Relaxed point defects in K3Y3GaMgAgS6Se3 (P1)

Each is one defect in a periodic cell, named by the atoms that it adds and removes. Nearby atoms may have rearranged, and its site needn't be the most stable one. Unless it was free, the lattice is the bulk crystal's, which may come from another functional.

P in place of one S atom (Ag3Ga3K9Mg3PS17Se9Y9, charge +1), relaxed in r2SCAN:
54
Lattice="-0.0005 -12.2789 0 -10.6362 6.139 0.0012 -1.1793 6.1393 -10.7102" pbc="T T T"
K -4.642 -4.051 -10.704
K -8.232 10.196 -10.69
K -1.198 -6.067 -10.621
S -9.362 0.038 -8.581
S -5.856 1.982 -8.584
S -2.45 4.032 -8.62
S -9.418 4.122 -8.588
S -6 6.104 -8.616
S -9.448 8.16 -8.599
S -5.748 -2.11 -8.494
S -2.384 -0.216 -8.507
S -2.055 -4.61 -7.627
Y -10.664 -2.067 -7.233
Y -7.089 -4.099 -7.079
Y -7.031 -0.049 -7.119
Y -3.472 1.935 -7.133
Y -7.075 4.015 -7.135
Y -10.65 6.174 -7.069
Y -3.879 -6.418 -7.01
Y -10.202 2.152 -6.952
Y -3.525 -2.17 -6.8
P -1.326 -5.925 -5.904
S -8.33 -2.055 -5.793
S -1.157 2.095 -5.787
S -4.838 -4.239 -5.678
S -4.801 3.835 -5.67
S -1.044 -2.019 -5.633
S -7.99 1.995 -5.64
S -8.262 6.097 -5.574
S -4.679 -0.065 -5.51
Ga -1.371 -5.863 -3.424
Mg -8.358 -1.996 -3.409
Mg -1.158 -1.92 -3.255
Ag -1.178 2.115 -3.255
Mg -4.766 4.11 -3.296
Ag -4.806 -4.029 -3.171
Ga -4.738 0.036 -3.179
Ga -8.275 6.165 -3.239
Ag -8.259 2.099 -3.118
Se -2.379 -7.891 -2.473
Se -9.737 0.001 -2.542
Se -6.06 -6.204 -2.311
Se -9.326 -4.128 -2.329
Se -2.31 -3.997 -2.286
Se -6.018 -1.823 -2.338
Se -2.506 0.018 -2.262
Se -5.762 2.007 -2.241
Se -9.454 4.308 -2.24
K -10.62 -2.028 -0.139
K -7.217 0.073 -0.068
K -3.552 -6.114 -0.029
K -6.996 -4.066 -0.044
K -3.641 -2.086 -0.042
K -10.613 2.016 -0.044

P in place of one S atom (Ag3Ga3K9Mg3PS17Se9Y9, atomic moments summing to 0.5 μB), loosely relaxed in r2SCAN:
54
Lattice="-0.0005 -12.2789 0 -10.6362 6.139 0.0012 -1.1793 6.1393 -10.7102" pbc="T T T"
K -4.667 -4.099 -10.701
K -1.2 -2.121 -10.689
K -4.761 0.043 -10.696
K -11.752 8.195 -10.695
S -9.445 -0.008 -8.598
S -9.451 4.144 -8.558
S -2.364 4.124 -8.563
S -5.989 6.129 -8.571
S -2.336 -4.121 -8.526
S -5.901 -2.03 -8.547
S -2.377 -0.01 -8.529
S -5.878 2.038 -8.534
S -9.426 8.156 -8.542
Y -10.606 -2.077 -7.154
Y -3.642 -6.122 -7.12
Y -7.046 -4.08 -7.061
Y -3.555 -2.087 -7.066
Y -7.105 0.03 -7.078
Y -10.543 2.061 -7.133
Y -3.496 2.064 -7.066
Y -7.109 4.059 -7.073
Y -10.673 6.173 -7.046
S -4.728 -4.095 -5.724
S -1.168 -2.087 -5.711
S -8.28 -2.033 -5.72
S -8.265 2.045 -5.73
S -1.163 2.114 -5.728
S -4.743 4.086 -5.714
S -4.719 0.001 -5.556
S -8.276 6.141 -5.552
P -1.276 -6.129 -5.489
Mg -1.179 -2.067 -3.316
Mg -8.289 -2.032 -3.324
Mg -4.701 4.099 -3.323
Ga -1.189 -6.157 -3.177
Ag -4.703 -4.096 -3.194
Ga -4.725 -0.003 -3.23
Ag -8.269 1.991 -3.206
Ag -1.167 2.026 -3.2
Ga -8.262 6.133 -3.225
Se -6.039 -6.231 -2.309
Se -9.298 -4.165 -2.312
Se -2.221 -4.154 -2.264
Se -5.927 -1.89 -2.325
Se -2.501 -0.1 -2.316
Se -5.757 1.979 -2.326
Se -9.457 4.238 -2.315
Se -2.383 -8.063 -2.246
Se -9.589 -0.103 -2.242
K -0.042 -12.233 -0.023
K -7.009 -4.066 -0.011
K -3.578 -2.102 -0.002
K -7.134 0.049 -0.028
K -7.089 4.016 -0.016
